Relaxed structures: Pm-3m BaSnO3(100) on P-3m1 La2O2S(0001)

5 cells of BaSnO3(100) on 6 of La2O2S(0001), with [010] along [11-20]; the film is strained by +1.9% and −2.0% in the plane and +0.2% along its normal. The learned potential PET-MAD placed the film on the substrate, for up to three pairs of terminations. DFT then relaxed up to 6 Å on each side of the interface, with the rest of the substrate held and the rest of the film rigid, and the same atoms of each slab alone.

The interface (25 Ba, 36 La, 111 O, 18 S and 25 Sn atoms), relaxed in r2SCAN+rVV10:
215
Lattice="4.0424 0 0 0 21.005 0 0 0 53.76" pbc="T T F"
O 4.037 2.33 7.027
O 2.016 5.831 7.027
O 4.037 9.332 7.027
O 2.016 12.833 7.027
O 4.037 16.334 7.027
O 2.016 19.834 7.027
La 2.015 1.164 7.595
La 4.036 4.665 7.595
La 2.015 8.166 7.595
La 4.036 11.666 7.595
La 2.015 15.167 7.595
La 4.036 18.668 7.595
S 4.037 0 9.562
S 2.016 3.501 9.562
S 4.037 7.002 9.562
S 2.016 10.503 9.562
S 4.037 14.004 9.562
S 2.016 17.505 9.562
La 4.035 2.331 11.52
La 2.014 5.832 11.52
La 4.035 9.332 11.52
La 2.014 12.833 11.52
La 4.035 16.334 11.52
La 2.014 19.835 11.52
O 2.021 1.167 12.152
O 0 4.668 12.152
O 2.021 8.169 12.152
O 0 11.669 12.152
O 2.021 15.17 12.152
O 0 18.671 12.152
O 0 2.334 13.932
O 2.021 5.835 13.932
O 0 9.336 13.932
O 2.021 12.836 13.932
O 0 16.337 13.932
O 2.021 19.838 13.932
La 2.021 1.167 14.566
La 0 4.668 14.566
La 2.021 8.169 14.566
La 0 11.669 14.566
La 2.021 15.17 14.566
La 0 18.671 14.566
S 0 0 16.508
S 2.021 3.501 16.508
S 0 7.002 16.508
S 2.021 10.502 16.508
S 0 14.003 16.508
S 2.021 17.504 16.508
La 0 2.334 18.449
La 2.021 5.835 18.449
La 0 9.336 18.449
La 2.021 12.836 18.449
La 0 16.337 18.449
La 2.021 19.838 18.449
O 2.021 1.167 19.083
O 0 4.668 19.083
O 2.021 8.169 19.083
O 0 11.669 19.083
O 2.021 15.17 19.083
O 0 18.671 19.083
O 0 2.334 20.863
O 2.021 5.835 20.863
O 0 9.336 20.863
O 2.021 12.836 20.863
O 0 16.337 20.863
O 2.021 19.838 20.863
La 2.004 1.189 21.43
La 4.031 4.724 21.519
La 2.033 8.131 21.525
La 0.001 11.661 21.507
La 0.012 18.649 21.467
La 2.033 15.168 21.559
S 3.988 20.917 23.207
S 1.957 3.631 23.406
S 0.071 7.074 23.387
S 2.114 17.549 23.484
S 0.076 13.929 23.593
S 1.949 10.453 23.69
La 3.969 2.165 24.943
La 1.916 20.052 25.175
La 3.925 9.183 25.334
O 1.946 1.187 25.506
La 1.986 12.954 25.709
La 0.776 16.851 25.92
O 3.81 11.584 26.078
O 3.902 19.242 26.094
O 3.009 15.547 26.173
O 3.648 3.945 26.292
O 3.569 7.034 26.286
La 1.648 5.375 26.356
O 3.638 9.353 27.916
O 1.677 19.799 27.99
O 3.69 0.994 28.133
O 1.596 3.352 28.124
Sn 3.646 11.411 28.141
O 1.62 11.522 28.077
O 3.44 13.482 28.108
O 1.297 15.596 28.148
Sn 3.69 19.806 28.093
Sn 3.613 3.104 28.207
O 1.57 7.15 28.238
Sn 3.313 15.511 28.241
O 3.561 17.61 28.185
Sn 3.593 7.295 28.287
O 3.586 5.238 28.498
Ba 1.61 0.925 30.108
Ba 1.576 9.375 30.245
O 3.606 11.376 30.21
Ba 1.484 13.485 30.233
Ba 1.524 17.731 30.173
O 3.64 19.824 30.161
O 3.604 2.977 30.252
Ba 1.57 5.146 30.307
O 3.59 7.476 30.3
O 3.431 15.535 30.264
O 1.57 19.821 32.243
O 3.591 0.915 32.293
O 1.569 3.037 32.312
Sn 3.59 3.014 32.295
O 3.586 5.152 32.297
O 1.562 7.268 32.316
Sn 3.583 7.261 32.322
O 3.579 9.366 32.35
O 1.554 11.445 32.26
Sn 3.575 11.436 32.303
O 3.554 13.519 32.298
O 1.512 15.624 32.304
Sn 3.536 15.633 32.302
O 3.565 17.734 32.263
Sn 3.59 19.839 32.264
Ba 1.554 0.936 34.355
O 3.575 3.037 34.355
Ba 1.554 5.137 34.355
O 3.575 7.238 34.355
Ba 1.554 9.338 34.355
O 3.575 11.439 34.355
Ba 1.554 13.539 34.355
O 3.575 15.64 34.355
Ba 1.554 17.74 34.355
O 3.575 19.841 34.355
O 3.575 0.936 36.422
O 1.554 3.037 36.422
Sn 3.575 3.037 36.422
O 3.575 5.137 36.422
O 1.554 7.238 36.422
Sn 3.575 7.238 36.422
O 3.575 9.338 36.422
O 1.554 11.439 36.422
Sn 3.575 11.439 36.422
O 3.575 13.539 36.422
O 1.554 15.64 36.422
Sn 3.575 15.64 36.422
O 3.575 17.74 36.422
O 1.554 19.841 36.422
Sn 3.575 19.841 36.422
Ba 1.554 0.936 38.488
O 3.575 3.037 38.488
Ba 1.554 5.137 38.488
O 3.575 7.238 38.488
Ba 1.554 9.338 38.488
O 3.575 11.439 38.488
Ba 1.554 13.539 38.488
O 3.575 15.64 38.488
Ba 1.554 17.74 38.488
O 3.575 19.841 38.488
O 3.575 0.936 40.555
O 1.554 3.037 40.555
Sn 3.575 3.037 40.555
O 3.575 5.137 40.555
O 1.554 7.238 40.555
Sn 3.575 7.238 40.555
O 3.575 9.338 40.555
O 1.554 11.439 40.555
Sn 3.575 11.439 40.555
O 3.575 13.539 40.555
O 1.554 15.64 40.555
Sn 3.575 15.64 40.555
O 3.575 17.74 40.555
O 1.554 19.841 40.555
Sn 3.575 19.841 40.555
Ba 1.552 0.934 42.589
O 3.575 3.037 42.618
Ba 1.552 5.135 42.589
O 3.575 7.238 42.618
Ba 1.552 9.336 42.589
O 3.575 11.439 42.618
Ba 1.552 13.537 42.589
O 3.575 15.64 42.618
Ba 1.552 17.738 42.589
O 3.575 19.841 42.618
O 3.575 0.934 44.678
O 1.554 3.034 44.658
Sn 3.576 3.034 44.691
O 3.575 5.135 44.678
O 1.554 7.235 44.658
Sn 3.576 7.235 44.691
O 3.575 9.336 44.678
O 1.554 11.436 44.658
Sn 3.576 11.436 44.691
O 3.575 13.537 44.678
O 1.554 15.637 44.658
Sn 3.576 15.637 44.691
O 3.575 17.738 44.678
O 1.554 19.838 44.658
Sn 3.576 19.838 44.691
Ba 1.555 0.934 46.608
Ba 1.555 5.135 46.608
Ba 1.555 9.336 46.608
Ba 1.555 13.537 46.608
Ba 1.555 17.738 46.608
O 3.572 3.035 46.731
O 3.572 7.236 46.731
O 3.572 11.437 46.731
O 3.572 15.638 46.731
O 3.572 19.839 46.731

The strained slab of Pm-3m BaSnO3(100) alone (25 Ba, 75 O and 25 Sn atoms), relaxed in r2SCAN+rVV10:
125
Lattice="4.0424 0 0 0 21.005 0 0 0 32" pbc="T T F"
O 1.567 3.053 6.715
O 1.567 7.254 6.715
O 1.567 11.455 6.715
O 1.567 15.656 6.715
O 1.567 19.857 6.715
O 3.588 0.952 6.818
Sn 3.588 3.053 6.79
O 3.588 5.153 6.818
Sn 3.588 7.254 6.79
O 3.588 9.354 6.818
Sn 3.588 11.455 6.79
O 3.588 13.555 6.818
Sn 3.588 15.656 6.79
O 3.588 17.756 6.818
Sn 3.588 19.857 6.79
Ba 1.567 0.953 8.765
O 3.588 3.053 8.809
Ba 1.567 5.154 8.765
O 3.588 7.254 8.809
Ba 1.567 9.355 8.765
O 3.588 11.455 8.809
Ba 1.567 13.556 8.765
O 3.588 15.656 8.809
Ba 1.567 17.757 8.765
O 3.588 19.857 8.809
O 3.588 0.953 10.871
O 1.567 3.054 10.86
Sn 3.588 3.054 10.874
O 3.588 5.154 10.871
O 1.567 7.255 10.86
Sn 3.588 7.255 10.874
O 3.588 9.355 10.871
O 1.567 11.456 10.86
Sn 3.588 11.456 10.874
O 3.588 13.556 10.871
O 1.567 15.657 10.86
Sn 3.588 15.657 10.874
O 3.588 17.757 10.871
O 1.567 19.858 10.86
Sn 3.588 19.858 10.874
Ba 1.567 0.954 12.928
O 3.588 3.054 12.928
Ba 1.567 5.155 12.928
O 3.588 7.255 12.928
Ba 1.567 9.356 12.928
O 3.588 11.456 12.928
Ba 1.567 13.557 12.928
O 3.588 15.657 12.928
Ba 1.567 17.758 12.928
O 3.588 19.858 12.928
O 3.588 0.954 14.995
O 1.567 3.054 14.995
Sn 3.588 3.054 14.995
O 3.588 5.155 14.995
O 1.567 7.255 14.995
Sn 3.588 7.255 14.995
O 3.588 9.356 14.995
O 1.567 11.456 14.995
Sn 3.588 11.456 14.995
O 3.588 13.557 14.995
O 1.567 15.657 14.995
Sn 3.588 15.657 14.995
O 3.588 17.758 14.995
O 1.567 19.858 14.995
Sn 3.588 19.858 14.995
Ba 1.567 0.954 17.062
O 3.588 3.054 17.062
Ba 1.567 5.155 17.062
O 3.588 7.255 17.062
Ba 1.567 9.356 17.062
O 3.588 11.456 17.062
Ba 1.567 13.557 17.062
O 3.588 15.657 17.062
Ba 1.567 17.758 17.062
O 3.588 19.858 17.062
O 3.588 0.954 19.128
O 1.567 3.054 19.128
Sn 3.588 3.054 19.128
O 3.588 5.155 19.128
O 1.567 7.255 19.128
Sn 3.588 7.255 19.128
O 3.588 9.356 19.128
O 1.567 11.456 19.128
Sn 3.588 11.456 19.128
O 3.588 13.557 19.128
O 1.567 15.657 19.128
Sn 3.588 15.657 19.128
O 3.588 17.758 19.128
O 1.567 19.858 19.128
Sn 3.588 19.858 19.128
Ba 1.565 0.951 21.163
O 3.588 3.054 21.191
Ba 1.565 5.152 21.163
O 3.588 7.255 21.191
Ba 1.565 9.353 21.163
O 3.588 11.456 21.191
Ba 1.565 13.554 21.163
O 3.588 15.658 21.191
Ba 1.565 17.755 21.163
O 3.588 19.858 21.191
O 1.566 3.051 23.231
O 1.566 7.252 23.231
O 1.566 11.453 23.231
O 1.566 15.655 23.231
O 1.566 19.855 23.231
O 3.588 0.951 23.252
Sn 3.588 3.052 23.265
O 3.588 5.152 23.252
Sn 3.588 7.253 23.265
O 3.588 9.353 23.252
Sn 3.588 11.454 23.265
O 3.588 13.554 23.252
Sn 3.588 15.655 23.265
O 3.588 17.755 23.252
Sn 3.588 19.856 23.265
Ba 1.567 0.951 25.182
Ba 1.567 5.152 25.182
Ba 1.567 9.353 25.182
Ba 1.567 13.554 25.182
Ba 1.567 17.755 25.182
O 3.584 3.052 25.304
O 3.584 7.253 25.304
O 3.584 11.454 25.304
O 3.584 15.655 25.304
O 3.584 19.856 25.304

The interface (25 Ba, 36 La, 111 O, 18 S and 25 Sn atoms), relaxed in r2SCAN+rVV10:
215
Lattice="4.0424 0 0 0 21.005 0 0 0 53.76" pbc="T T F"
O 4.037 2.33 6.928
O 2.016 5.831 6.928
O 4.037 9.332 6.928
O 2.016 12.833 6.928
O 4.037 16.334 6.928
O 2.016 19.834 6.928
La 2.015 1.164 7.497
La 4.036 4.665 7.497
La 2.015 8.166 7.497
La 4.036 11.666 7.497
La 2.015 15.167 7.497
La 4.036 18.668 7.497
S 4.037 0 9.464
S 2.016 3.501 9.464
S 4.037 7.002 9.464
S 2.016 10.503 9.464
S 4.037 14.004 9.464
S 2.016 17.505 9.464
La 4.035 2.331 11.421
La 2.014 5.832 11.421
La 4.035 9.332 11.421
La 2.014 12.833 11.421
La 4.035 16.334 11.421
La 2.014 19.835 11.421
O 2.021 1.167 12.053
O 0 4.668 12.053
O 2.021 8.169 12.053
O 0 11.669 12.053
O 2.021 15.17 12.053
O 0 18.671 12.053
O 0 2.334 13.833
O 2.021 5.835 13.833
O 0 9.336 13.833
O 2.021 12.836 13.833
O 0 16.337 13.833
O 2.021 19.838 13.833
La 2.021 1.167 14.468
La 0 4.668 14.468
La 2.021 8.169 14.468
La 0 11.669 14.468
La 2.021 15.17 14.468
La 0 18.671 14.468
S 0 0 16.409
S 2.021 3.501 16.409
S 0 7.002 16.409
S 2.021 10.502 16.409
S 0 14.003 16.409
S 2.021 17.504 16.409
La 0 2.334 18.35
La 2.021 5.835 18.35
La 0 9.336 18.35
La 2.021 12.836 18.35
La 0 16.337 18.35
La 2.021 19.838 18.35
O 2.021 1.167 18.985
O 0 4.668 18.985
O 2.021 8.169 18.985
O 0 11.669 18.985
O 2.021 15.17 18.985
O 0 18.671 18.985
O 0 2.334 20.765
O 2.021 5.835 20.765
O 0 9.336 20.765
O 2.021 12.836 20.765
O 0 16.337 20.765
O 2.021 19.838 20.765
La 0.002 18.692 21.349
La 2.022 1.193 21.402
La 4.037 4.661 21.449
La 2.021 8.152 21.443
La 0.001 11.651 21.408
La 2.018 15.164 21.353
S 2.034 17.486 23.179
S 0.012 0.001 23.275
S 4.023 14.024 23.291
S 1.998 3.453 23.424
S 2.037 10.555 23.433
S 4.039 6.999 23.454
La 0.067 16.407 25.05
La 1.959 19.725 25.066
La 1.908 13.027 25.264
La 0.202 2.123 25.47
La 1.794 5.758 25.475
La 0.211 9.46 25.502
O 3.907 18.643 25.636
O 2.13 15.385 25.756
O 2.304 0.875 25.885
O 3.934 11.896 25.893
O 3.807 4.45 25.962
O 2.184 8.175 25.954
O 0.771 1.765 28.206
O 1.082 5.878 28.242
O 0.848 9.94 28.22
O 0.966 14.129 28.29
O 1.052 18.434 28.302
Ba 2.86 16.291 28.412
Ba 3.017 20.508 28.393
Ba 2.981 3.773 28.464
Ba 2.908 7.914 28.487
Ba 3.075 12.108 28.469
Sn 0.911 1.645 30.283
O 2.927 1.621 30.336
Sn 0.972 5.832 30.326
Sn 0.93 10.003 30.315
O 2.948 10.013 30.349
Sn 0.953 14.204 30.328
O 0.956 16.306 30.332
Sn 0.969 18.426 30.322
O 0.947 20.561 30.29
O 0.934 3.745 30.367
O 2.998 5.816 30.37
O 0.954 7.917 30.399
O 0.941 12.083 30.372
O 2.974 14.216 30.386
O 2.995 18.433 30.405
O 0.926 1.625 32.381
Ba 2.966 3.714 32.422
O 0.963 5.821 32.399
Ba 2.972 7.921 32.436
O 0.937 10.013 32.396
Ba 2.964 12.116 32.425
O 0.951 14.213 32.398
Ba 2.977 16.325 32.409
O 0.963 18.438 32.394
Ba 2.964 20.534 32.401
Sn 0.948 1.619 34.454
O 2.969 1.619 34.454
O 0.948 3.72 34.454
Sn 0.948 5.821 34.454
O 2.969 5.821 34.454
O 0.948 7.921 34.454
Sn 0.948 10.021 34.454
O 2.969 10.021 34.454
O 0.948 12.122 34.454
Sn 0.948 14.222 34.454
O 2.969 14.222 34.454
O 0.948 16.323 34.454
Sn 0.948 18.424 34.454
O 2.969 18.424 34.454
O 0.948 20.524 34.454
O 0.948 1.619 36.521
Ba 2.969 3.72 36.521
O 0.948 5.821 36.521
Ba 2.969 7.921 36.521
O 0.948 10.021 36.521
Ba 2.969 12.122 36.521
O 0.948 14.222 36.521
Ba 2.969 16.323 36.521
O 0.948 18.424 36.521
Ba 2.969 20.524 36.521
Sn 0.948 1.619 38.587
O 2.969 1.619 38.587
O 0.948 3.72 38.587
Sn 0.948 5.821 38.587
O 2.969 5.821 38.587
O 0.948 7.921 38.587
Sn 0.948 10.021 38.587
O 2.969 10.021 38.587
O 0.948 12.122 38.587
Sn 0.948 14.222 38.587
O 2.969 14.222 38.587
O 0.948 16.323 38.587
Sn 0.948 18.424 38.587
O 2.969 18.424 38.587
O 0.948 20.524 38.587
O 0.948 1.619 40.654
Ba 2.969 3.72 40.654
O 0.948 5.821 40.654
Ba 2.969 7.921 40.654
O 0.948 10.021 40.654
Ba 2.969 12.122 40.654
O 0.948 14.222 40.654
Ba 2.969 16.323 40.654
O 0.948 18.424 40.654
Ba 2.969 20.524 40.654
Sn 0.949 1.618 42.709
O 2.97 1.619 42.721
O 0.949 3.719 42.709
Sn 0.949 5.819 42.709
O 2.97 5.82 42.721
O 0.949 7.92 42.709
Sn 0.949 10.02 42.709
O 2.97 10.021 42.721
O 0.949 12.121 42.709
Sn 0.949 14.221 42.709
O 2.97 14.222 42.721
O 0.949 16.322 42.709
Sn 0.949 18.422 42.709
O 2.97 18.423 42.721
O 0.949 20.523 42.709
O 0.947 1.618 44.772
Ba 2.967 3.716 44.825
O 0.947 5.819 44.772
Ba 2.967 7.917 44.825
O 0.947 10.02 44.772
Ba 2.967 12.118 44.825
O 0.947 14.221 44.772
Ba 2.967 16.319 44.825
O 0.947 18.422 44.772
Ba 2.967 20.52 44.825
Sn 0.946 1.617 46.798
O 0.949 3.717 46.765
Sn 0.946 5.818 46.798
O 0.949 7.918 46.765
Sn 0.946 10.019 46.798
O 0.949 12.119 46.765
Sn 0.946 14.22 46.798
O 0.949 16.32 46.765
Sn 0.946 18.421 46.798
O 0.949 20.521 46.765
O 2.968 1.616 46.885
O 2.968 5.817 46.885
O 2.968 10.018 46.885
O 2.968 14.219 46.885
O 2.968 18.42 46.885

The strained slab of Pm-3m BaSnO3(100) alone (25 Ba, 75 O and 25 Sn atoms), relaxed in r2SCAN+rVV10:
125
Lattice="4.0424 0 0 0 21.005 0 0 0 32" pbc="T T F"
O 0.949 1.615 6.697
O 0.949 5.816 6.697
O 0.949 10.017 6.697
O 0.949 14.218 6.697
O 0.949 18.419 6.697
Ba 2.97 3.715 6.827
Ba 2.97 7.916 6.827
Ba 2.97 12.117 6.827
Ba 2.97 16.318 6.827
Ba 2.97 20.519 6.827
Sn 0.949 1.615 8.733
Sn 0.949 5.816 8.733
Sn 0.949 10.017 8.733
Sn 0.949 14.218 8.733
Sn 0.949 18.419 8.733
O 2.97 1.615 8.774
O 0.949 3.716 8.753
O 2.97 5.816 8.774
O 0.949 7.917 8.753
O 2.97 10.017 8.774
O 0.949 12.118 8.753
O 2.97 14.218 8.774
O 0.949 16.319 8.753
O 2.97 18.419 8.774
O 0.949 20.52 8.753
O 0.949 1.616 10.813
Ba 2.97 3.716 10.833
O 0.949 5.817 10.813
Ba 2.97 7.917 10.833
O 0.949 10.018 10.813
Ba 2.97 12.118 10.833
O 0.949 14.219 10.813
Ba 2.97 16.319 10.833
O 0.949 18.42 10.813
Ba 2.97 20.52 10.833
Sn 0.949 1.616 12.872
O 2.97 1.616 12.872
O 0.949 3.717 12.872
Sn 0.949 5.817 12.872
O 2.97 5.817 12.872
O 0.949 7.918 12.872
Sn 0.949 10.018 12.872
O 2.97 10.018 12.872
O 0.949 12.119 12.872
Sn 0.949 14.219 12.872
O 2.97 14.219 12.872
O 0.949 16.32 12.872
Sn 0.949 18.42 12.872
O 2.97 18.42 12.872
O 0.949 20.521 12.872
O 0.949 1.616 14.939
Ba 2.97 3.717 14.939
O 0.949 5.817 14.939
Ba 2.97 7.918 14.939
O 0.949 10.018 14.939
Ba 2.97 12.119 14.939
O 0.949 14.219 14.939
Ba 2.97 16.32 14.939
O 0.949 18.42 14.939
Ba 2.97 20.521 14.939
Sn 0.949 1.616 17.006
O 2.97 1.616 17.006
O 0.949 3.717 17.006
Sn 0.949 5.817 17.006
O 2.97 5.817 17.006
O 0.949 7.918 17.006
Sn 0.949 10.018 17.006
O 2.97 10.018 17.006
O 0.949 12.119 17.006
Sn 0.949 14.219 17.006
O 2.97 14.219 17.006
O 0.949 16.32 17.006
Sn 0.949 18.42 17.006
O 2.97 18.42 17.006
O 0.949 20.521 17.006
O 0.949 1.616 19.072
Ba 2.97 3.717 19.072
O 0.949 5.817 19.072
Ba 2.97 7.918 19.072
O 0.949 10.018 19.072
Ba 2.97 12.119 19.072
O 0.949 14.219 19.072
Ba 2.97 16.32 19.072
O 0.949 18.42 19.072
Ba 2.97 20.521 19.072
Sn 0.951 1.614 21.127
O 2.972 1.616 21.139
O 0.951 3.716 21.128
Sn 0.951 5.815 21.127
O 2.972 5.817 21.139
O 0.951 7.916 21.128
Sn 0.951 10.016 21.127
O 2.972 10.018 21.139
O 0.951 12.117 21.128
Sn 0.951 14.217 21.127
O 2.972 14.219 21.139
O 0.951 16.319 21.128
Sn 0.951 18.418 21.127
O 2.972 18.42 21.139
O 0.951 20.52 21.128
O 0.949 1.615 23.191
Ba 2.969 3.713 23.243
O 0.949 5.816 23.191
Ba 2.969 7.914 23.243
O 0.949 10.017 23.191
Ba 2.969 12.115 23.243
O 0.949 14.218 23.191
Ba 2.969 16.316 23.243
O 0.949 18.419 23.191
Ba 2.969 20.517 23.243
Sn 0.948 1.614 25.216
O 0.951 3.714 25.183
Sn 0.948 5.815 25.216
O 0.951 7.915 25.183
Sn 0.948 10.016 25.216
O 0.951 12.116 25.183
Sn 0.948 14.217 25.216
O 0.951 16.317 25.183
Sn 0.948 18.418 25.216
O 0.951 20.518 25.183
O 2.969 1.613 25.304
O 2.969 5.814 25.304
O 2.969 10.015 25.304
O 2.969 14.216 25.304
O 2.969 18.417 25.304
